Relaxed structures from a DFT study of interstitial H at the 1/2⟨111⟩ 71° mixed dislocation in W (Im-3m)

They can include metastable forms and reference structures, such as a clean host or a free molecule. Learned potentials proposed many of the starting structures, and made any amorphous part.

The defect in the dipole's cell (HW609), relaxed in PBEsol with the first 411 atoms held:
610
Lattice="37.532 0 -0.4553 1.2473 31.2353 0.4388 0 0 8.1959" pbc="T T T"
W 36.922 8.81 -0.157
W 33.022 10.916 -0.154
W 36.726 13.341 -0.213
W 33.29 2.059 -0.055
W 29.279 4.149 -0.1
W 21.42 4.219 -0.142
W 37.208 4.397 -0.07
W 25.363 6.362 -0.116
W 33.159 6.452 -0.11
W 17.566 6.561 -0.118
W 29.231 8.595 -0.12
W 21.526 8.669 -0.101
W 25.385 10.83 -0.106
W 17.797 11.057 -0.054
W 21.614 13.177 -0.065
W 37.399 0.061 0.01
W 13.908 8.953 -0.039
W 6.756 9.249 0.12
W 10.371 11.446 0.058
W 6.653 13.708 0.131
W 2.994 11.273 0.212
W 3.523 6.744 0.343
W 3.838 2.419 0.469
W 7.911 0.322 0.568
W 7.907 4.784 0.565
W 15.943 0.062 0.672
W 20.04 2.066 0.737
W 11.978 2.424 0.666
W 35.546 11.012 0.735
W 35.432 15.554 0.689
W 24.043 4.155 0.781
W 31.907 4.207 0.823
W 16.131 4.413 0.751
W 27.957 6.356 0.797
W 20.171 6.474 0.792
W 35.771 6.537 0.798
W 12.288 6.76 0.789
W 24.091 8.611 0.802
W 31.803 8.641 0.783
W 16.423 8.842 0.838
W 27.934 10.818 0.79
W 20.313 10.959 0.836
W 24.13 13.098 0.822
W 31.718 13.124 0.751
W 35.968 2.169 0.872
W 12.826 11.303 0.92
W 16.62 13.393 0.892
W 16.709 17.959 0.935
W 9.076 9.259 1.008
W 9.16 13.718 0.997
W 12.926 15.843 0.955
W 9.161 18.182 1.005
W 5.337 20.39 1.029
W 12.977 20.359 0.983
W 1.452 22.523 1.033
W 9.16 22.655 1.008
W 13.052 24.835 1.013
W 5.264 24.85 1.003
W 1.271 26.945 0.972
W 9.16 27.111 1.008
W 5.193 29.272 0.968
W 13.122 29.267 1.047
W 5.451 11.428 1.072
W 1.678 13.475 1.123
W 5.385 15.907 1.051
W 1.591 18.018 1.079
W 1.912 8.925 1.174
W 2.36 4.516 1.311
W 6.277 6.861 1.318
W 2.561 0.18 1.399
W 6.558 2.53 1.437
W 37.383 29.07 1.386
W 10.575 0.283 1.526
W 37.806 20.226 1.523
W 14.682 2.297 1.61
W 10.719 4.663 1.593
W 34.229 13.221 1.635
W 37.92 15.684 1.569
W 26.66 4.128 1.707
W 18.784 4.309 1.671
W 34.549 4.293 1.742
W 22.768 6.404 1.702
W 30.556 6.389 1.712
W 14.949 6.658 1.708
W 26.66 8.584 1.707
W 18.968 8.748 1.732
W 34.368 8.715 1.682
W 30.483 10.849 1.685
W 22.843 10.88 1.731
W 11.452 9.096 1.848
W 15.3 11.17 1.795
W 19.111 13.28 1.779
W 15.421 15.735 1.838
W 7.911 11.514 1.931
W 11.654 13.638 1.864
W 7.902 15.95 1.929
W 11.69 18.141 1.892
W 15.507 20.279 1.878
W 7.886 20.421 1.924
W 4.017 22.598 1.932
W 11.729 22.629 1.912
W 15.649 24.765 1.923
W 7.863 24.883 1.917
W 3.912 27.032 1.891
W 11.777 27.084 1.933
W 7.839 29.327 1.903
W 4.376 9.074 2.019
W 4.16 13.613 1.998
W 4.102 18.114 1.963
W 15.78 29.173 1.978
W 0.517 11.131 2.072
W 0.861 6.637 2.158
W 35.952 31.177 2.249
W 5.245 0.282 2.342
W 1.129 2.289 2.257
W 5.096 4.655 2.27
W 9.261 2.533 2.429
W 13.256 0.18 2.469
W 17.369 2.176 2.541
W 9.531 6.867 2.54
W 36.726 13.341 2.519
W 29.279 4.149 2.632
W 21.42 4.219 2.59
W 13.451 4.529 2.555
W 25.363 6.362 2.616
W 33.159 6.452 2.622
W 17.566 6.561 2.614
W 29.231 8.595 2.612
W 21.526 8.669 2.631
W 36.922 8.81 2.575
W 25.385 10.83 2.626
W 33.022 10.916 2.578
W 37.399 0.061 2.742
W 33.29 2.059 2.677
W 37.208 4.397 2.662
W 13.908 8.953 2.693
W 17.797 11.057 2.678
W 21.614 13.177 2.667
W 14.137 13.515 2.74
W 17.91 15.619 2.723
W 10.371 11.446 2.79
W 10.42 15.925 2.807
W 14.206 18.062 2.78
W 6.628 18.173 2.849
W 10.435 20.409 2.82
W 6.588 22.644 2.835
W 14.294 22.57 2.815
W 2.66 24.786 2.824
W 10.456 24.877 2.831
W 6.541 27.09 2.815
W 2.529 29.18 2.769
W 10.478 29.326 2.844
W 6.756 9.249 2.852
W 2.994 11.273 2.944
W 6.653 13.708 2.863
W 2.88 15.809 2.904
W 2.798 20.323 2.869
W 14.401 27.02 2.856
W 3.523 6.744 3.075
W 3.838 2.419 3.201
W 7.911 0.322 3.3
W 7.907 4.784 3.297
W 15.943 0.062 3.404
W 11.978 2.424 3.398
W 35.432 15.554 3.421
W 20.04 2.066 3.469
W 24.043 4.155 3.513
W 16.131 4.413 3.483
W 27.957 6.356 3.529
W 20.171 6.474 3.524
W 35.771 6.537 3.53
W 12.288 6.76 3.521
W 24.091 8.611 3.534
W 31.803 8.641 3.515
W 27.934 10.818 3.522
W 35.546 11.012 3.467
W 31.718 13.124 3.483
W 35.968 2.169 3.604
W 31.907 4.207 3.555
W 16.423 8.842 3.57
W 20.313 10.959 3.568
W 24.13 13.098 3.554
W 16.62 13.393 3.624
W 9.076 9.259 3.741
W 12.826 11.303 3.652
W 9.16 13.718 3.729
W 12.926 15.843 3.687
W 16.709 17.959 3.667
W 9.161 18.182 3.737
W 12.977 20.359 3.715
W 9.16 22.655 3.74
W 13.052 24.835 3.745
W 5.264 24.85 3.735
W 1.271 26.945 3.704
W 9.16 27.111 3.74
W 5.193 29.272 3.7
W 5.451 11.428 3.804
W 5.385 15.907 3.783
W 1.591 18.018 3.811
W 5.337 20.39 3.761
W 1.452 22.523 3.765
W 13.122 29.267 3.779
W 1.912 8.925 3.906
W 1.678 13.475 3.855
W 2.36 4.516 4.043
W 6.277 6.861 4.05
W 2.561 0.18 4.131
W 37.383 29.07 4.118
W 6.558 2.53 4.169
W 10.576 0.283 4.258
W 14.682 2.297 4.342
W 10.719 4.663 4.325
W 37.92 15.684 4.301
W 37.806 20.226 4.255
W 26.66 4.128 4.439
W 18.784 4.309 4.403
W 22.768 6.404 4.434
W 30.556 6.389 4.444
W 14.949 6.658 4.44
W 26.66 8.584 4.439
W 34.368 8.715 4.414
W 30.483 10.849 4.417
W 34.229 13.221 4.367
W 34.549 4.293 4.474
W 18.968 8.748 4.464
W 22.843 10.88 4.463
W 15.3 11.17 4.526
W 19.111 13.28 4.511
W 11.452 9.096 4.58
W 11.655 13.638 4.596
W 15.421 15.735 4.57
W 11.69 18.141 4.624
W 15.507 20.279 4.61
W 11.729 22.629 4.644
W 7.863 24.883 4.649
W 3.912 27.032 4.623
W 7.839 29.327 4.635
W 7.911 11.514 4.663
W 4.16 13.613 4.73
W 7.902 15.95 4.661
W 4.102 18.114 4.695
W 7.886 20.421 4.656
W 4.017 22.598 4.664
W 15.649 24.765 4.655
W 11.777 27.084 4.665
W 15.78 29.173 4.71
W 4.376 9.074 4.751
W 0.517 11.131 4.804
W 0.861 6.637 4.89
W 1.129 2.289 4.989
W 5.096 4.655 5.002
W 35.952 31.177 4.981
W 5.245 0.282 5.074
W 13.256 0.18 5.201
W 9.261 2.533 5.161
W 17.369 2.176 5.273
W 21.42 4.219 5.322
W 13.451 4.529 5.287
W 25.363 6.362 5.348
W 17.566 6.561 5.346
W 9.53 6.866 5.272
W 29.231 8.595 5.344
W 36.922 8.81 5.307
W 33.022 10.916 5.31
W 36.726 13.341 5.251
W 33.29 2.059 5.409
W 29.279 4.149 5.364
W 37.207 4.397 5.394
W 33.159 6.452 5.354
W 21.526 8.669 5.363
W 13.908 8.953 5.425
W 25.385 10.83 5.358
W 17.797 11.057 5.41
W 21.614 13.177 5.399
W 37.399 0.061 5.474
W 10.371 11.446 5.522
W 14.137 13.515 5.472
W 17.91 15.619 5.455
W 10.42 15.925 5.539
W 14.206 18.062 5.511
W 14.294 22.57 5.547
W 6.541 27.09 5.547
W 2.529 29.18 5.501
W 6.756 9.249 5.584
W 6.653 13.708 5.595
W 2.88 15.809 5.636
W 6.628 18.173 5.581
W 2.798 20.323 5.601
W 10.435 20.409 5.552
W 6.588 22.644 5.567
W 2.66 24.786 5.556
W 10.456 24.877 5.563
W 14.401 27.02 5.588
W 10.478 29.326 5.576
W 2.994 11.273 5.676
W 3.523 6.744 5.807
W 3.838 2.419 5.933
W 7.911 0.322 6.032
W 7.907 4.784 6.029
W 15.943 0.062 6.136
W 11.978 2.424 6.13
W 20.04 2.066 6.201
W 24.043 4.155 6.245
W 16.131 4.413 6.215
W 31.803 8.641 6.246
W 35.546 11.012 6.199
W 31.718 13.124 6.215
W 35.432 15.554 6.153
W 35.968 2.169 6.336
W 31.907 4.207 6.287
W 27.957 6.356 6.261
W 20.171 6.474 6.256
W 35.771 6.537 6.262
W 12.288 6.76 6.253
W 24.091 8.611 6.266
W 16.423 8.842 6.302
W 27.934 10.818 6.254
W 20.313 10.959 6.3
W 24.13 13.098 6.286
W 12.826 11.303 6.384
W 16.62 13.393 6.356
W 12.926 15.843 6.419
W 16.709 17.959 6.399
W 12.977 20.359 6.447
W 1.271 26.945 6.436
W 5.193 29.272 6.432
W 9.076 9.26 6.472
W 5.451 11.428 6.536
W 9.16 13.718 6.46
W 5.385 15.907 6.515
W 1.591 18.018 6.543
W 9.161 18.182 6.469
W 5.337 20.39 6.493
W 1.452 22.523 6.497
W 9.16 22.655 6.472
W 13.052 24.835 6.477
W 5.264 24.85 6.467
W 9.16 27.111 6.472
W 13.122 29.267 6.511
W 1.912 8.925 6.638
W 1.678 13.475 6.587
W 2.36 4.516 6.775
W 6.277 6.861 6.782
W 2.561 0.18 6.863
W 6.558 2.53 6.901
W 37.383 29.07 6.85
W 10.575 0.283 6.99
W 37.92 15.684 7.033
W 37.806 20.226 6.987
W 14.682 2.297 7.074
W 18.784 4.309 7.135
W 10.719 4.663 7.057
W 34.368 8.715 7.146
W 30.483 10.849 7.149
W 34.229 13.221 7.099
W 26.66 4.128 7.171
W 34.549 4.293 7.206
W 22.768 6.404 7.166
W 30.556 6.389 7.176
W 14.949 6.658 7.172
W 26.66 8.584 7.171
W 18.968 8.748 7.196
W 22.843 10.88 7.195
W 19.111 13.28 7.243
W 11.452 9.096 7.312
W 15.3 11.17 7.259
W 11.654 13.638 7.328
W 15.421 15.735 7.302
W 15.507 20.279 7.342
W 7.911 11.514 7.395
W 7.902 15.95 7.393
W 4.102 18.114 7.427
W 11.69 18.141 7.356
W 7.886 20.421 7.388
W 4.017 22.598 7.396
W 11.729 22.629 7.376
W 15.649 24.765 7.387
W 7.863 24.883 7.381
W 3.912 27.032 7.355
W 11.777 27.084 7.397
W 15.78 29.173 7.442
W 7.839 29.327 7.367
W 4.376 9.074 7.483
W 0.517 11.131 7.536
W 4.16 13.613 7.462
W 0.861 6.637 7.622
W 1.129 2.289 7.721
W 5.096 4.655 7.734
W 35.952 31.177 7.713
W 5.245 0.282 7.806
W 13.256 0.18 7.933
W 9.261 2.532 7.893
W 17.369 2.176 8.005
W 13.451 4.529 8.019
W 9.531 6.866 8.004
W 14.137 13.515 8.204
W 17.91 15.619 8.187
W 14.206 18.062 8.244
W 2.529 29.18 8.234
W 10.42 15.925 8.271
W 6.628 18.173 8.313
W 2.798 20.323 8.333
W 10.435 20.409 8.284
W 6.588 22.644 8.299
W 14.294 22.57 8.279
W 2.66 24.786 8.288
W 10.456 24.877 8.295
W 14.401 27.02 8.32
W 6.541 27.09 8.279
W 10.478 29.326 8.308
W 2.88 15.809 8.368
W 25.342 1.913 -0.13
W 29.192 13.065 -0.136
W 26.239 24.371 0.163
W 22.366 26.711 0.161
W 22.563 31.061 0.245
W 26.558 28.706 0.285
W 30.734 26.59 0.444
W 30.574 30.957 0.373
W 34.692 28.951 0.456
W 35.305 20.107 0.641
W 34.963 24.603 0.555
W 31.662 17.625 0.714
W 31.449 22.162 0.689
W 27.98 1.912 0.812
W 27.919 15.287 0.784
W 24.165 17.598 0.849
W 27.911 19.718 0.779
W 20.399 15.503 0.876
W 20.519 20.068 0.919
W 24.361 22.136 0.864
W 16.851 22.491 0.982
W 20.869 24.581 1.006
W 17.036 26.93 1.044
W 25.095 26.581 1.128
W 21.136 28.944 1.105
W 25.245 30.957 1.189
W 29.262 28.707 1.278
W 33.259 31.06 1.316
W 29.614 24.375 1.399
W 33.463 26.725 1.403
W 33.911 22.314 1.537
W 37.582 24.701 1.46
W 34.143 17.763 1.59
W 30.371 19.81 1.641
H 27.499 23.77 1.572
W 22.698 1.972 1.667
W 30.626 1.967 1.747
W 26.659 13.056 1.709
W 30.436 15.33 1.662
W 26.66 17.518 1.716
W 26.739 21.952 1.7
W 22.893 15.394 1.758
W 19.2 17.846 1.822
W 22.992 19.933 1.793
W 19.396 22.396 1.876
W 23.521 24.478 1.927
W 19.687 26.827 1.964
W 23.839 28.82 2.05
W 19.876 31.178 2.043
W 27.91 30.916 2.146
W 27.915 26.461 2.155
W 31.983 28.823 2.247
W 36.146 26.842 2.329
W 36.432 22.428 2.415
W 32.307 24.496 2.37
W 32.94 15.429 2.541
W 36.627 17.897 2.472
W 32.828 19.965 2.501
W 25.342 1.913 2.602
W 29.192 13.065 2.596
W 25.4 15.312 2.639
W 29.168 17.528 2.581
W 29.072 21.979 2.591
W 21.683 17.723 2.706
W 25.447 19.788 2.656
W 18.023 20.182 2.768
W 21.909 22.285 2.753
W 18.253 24.678 2.832
W 26.241 24.382 2.943
W 22.365 26.712 2.893
W 18.45 29.063 2.905
W 26.561 28.707 3.019
W 22.564 31.061 2.977
W 30.574 30.957 3.105
W 30.729 26.589 3.181
W 34.692 28.951 3.189
W 34.963 24.603 3.287
W 31.661 17.626 3.447
W 35.305 20.107 3.374
W 31.448 22.164 3.422
W 27.98 1.912 3.543
W 27.919 15.287 3.517
W 27.908 19.719 3.514
W 20.399 15.503 3.608
W 24.164 17.598 3.582
W 24.366 22.141 3.598
W 20.519 20.068 3.652
W 16.851 22.491 3.714
W 20.867 24.581 3.739
W 17.036 26.93 3.776
W 21.136 28.944 3.837
W 25.09 26.589 3.861
W 25.245 30.957 3.921
W 29.262 28.707 4.011
W 33.259 31.06 4.048
W 29.569 24.372 4.138
W 33.463 26.724 4.135
W 37.582 24.701 4.192
W 34.143 17.763 4.322
W 33.912 22.314 4.27
W 22.698 1.972 4.399
W 26.659 13.056 4.441
W 30.436 15.33 4.394
W 26.66 17.519 4.448
W 30.371 19.81 4.371
W 26.742 21.975 4.437
W 30.626 1.967 4.479
W 22.894 15.395 4.49
W 22.993 19.934 4.526
W 19.2 17.846 4.554
W 19.396 22.396 4.608
W 23.525 24.48 4.66
W 19.687 26.827 4.695
W 23.839 28.821 4.783
W 19.876 31.177 4.775
W 27.912 26.45 4.885
W 27.91 30.916 4.879
W 31.983 28.822 4.978
W 36.431 22.428 5.147
W 32.303 24.495 5.103
W 36.146 26.842 5.061
W 36.627 17.897 5.204
W 32.826 19.965 5.233
W 25.342 1.913 5.334
W 29.192 13.065 5.328
W 32.94 15.429 5.273
W 29.168 17.529 5.313
W 29.065 21.988 5.318
W 25.4 15.312 5.371
W 21.683 17.723 5.438
W 25.449 19.792 5.388
W 18.023 20.182 5.5
W 21.91 22.286 5.485
W 26.276 24.373 5.64
W 18.254 24.678 5.564
W 22.365 26.712 5.625
W 18.451 29.063 5.637
W 22.563 31.061 5.71
W 26.56 28.706 5.75
W 30.574 30.957 5.837
W 30.728 26.585 5.911
W 34.692 28.951 5.92
W 34.963 24.602 6.019
W 35.304 20.107 6.105
W 27.918 15.288 6.248
W 31.662 17.625 6.179
W 27.909 19.721 6.244
W 31.447 22.166 6.151
W 27.98 1.912 6.276
W 20.399 15.503 6.34
W 24.165 17.6 6.313
W 24.367 22.141 6.33
W 20.519 20.069 6.384
W 16.851 22.491 6.446
W 20.868 24.581 6.47
W 17.036 26.93 6.508
W 25.097 26.583 6.587
W 21.136 28.944 6.569
W 29.261 28.708 6.742
W 25.245 30.957 6.653
W 33.259 31.061 6.78
W 29.558 24.373 6.865
W 37.582 24.701 6.924
W 33.463 26.725 6.867
W 33.911 22.313 7.001
W 22.698 1.972 7.131
W 30.436 15.33 7.126
W 34.143 17.763 7.054
W 30.369 19.811 7.104
W 30.626 1.967 7.211
W 26.659 13.056 7.173
W 22.893 15.394 7.222
W 26.661 17.519 7.18
W 26.745 21.977 7.166
W 19.2 17.846 7.286
W 22.993 19.935 7.257
W 19.396 22.396 7.34
W 23.528 24.48 7.388
W 19.687 26.827 7.428
W 23.84 28.818 7.515
W 19.876 31.178 7.507
W 27.917 26.452 7.618
W 27.909 30.916 7.611
W 31.984 28.823 7.709
W 32.307 24.495 7.831
W 36.146 26.842 7.793
W 36.627 17.897 7.936
W 36.431 22.428 7.879
W 32.94 15.429 8.005
W 29.168 17.528 8.045
W 32.827 19.965 7.964
W 29.073 21.978 8.047
W 25.4 15.313 8.103
W 25.449 19.789 8.118
W 21.683 17.723 8.169
W 18.023 20.182 8.232
W 21.908 22.287 8.216
W 18.253 24.678 8.297
W 18.451 29.063 8.369
